Relaxed crystal structures

Sr2SbI (R-3m), relaxed in r2SCAN:
{"group": "R-3m", "cell": {"a": 4.859, "c": 23.637}, "sites": [["Sr", "6c", 0, 0, 0.2632], ["Sb", "3a", 0, 0, 0], ["I", "3b", 0, 0, 0.5]]}

BaSrI4 (P21/m), relaxed in r2SCAN:
{"group": "P2_1/m", "cell": {"a": 8.897, "b": 5.338, "c": 10.584, "beta": 94.27}, "sites": [["Ba", "2e", 0.2494, 0.25, 0.1141], ["Sr", "2e", 0.7376, 0.25, 0.403], ["I", "2e", 0.1355, 0.25, 0.4327], ["I", "2e", 0.6484, 0.25, 0.0914], ["I", "2e", 0.0018, 0.25, 0.8389], ["I", "2e", 0.5284, 0.25, 0.6617]]}

CsSrI3 (Pnma), relaxed in r2SCAN:
{"group": "Pbnm", "cell": {"a": 13.373, "b": 13.31, "c": 5.185}, "sites": [["Sr", "4c", 0.3143, 0.9925, 0.25], ["Cs", "4c", 0.5018, 0.3061, 0.25], ["I", "4c", 0.8414, 0.0431, 0.25], ["I", "4c", 0.5584, 0.9011, 0.25], ["I", "4c", 0.2129, 0.2318, 0.25]]}
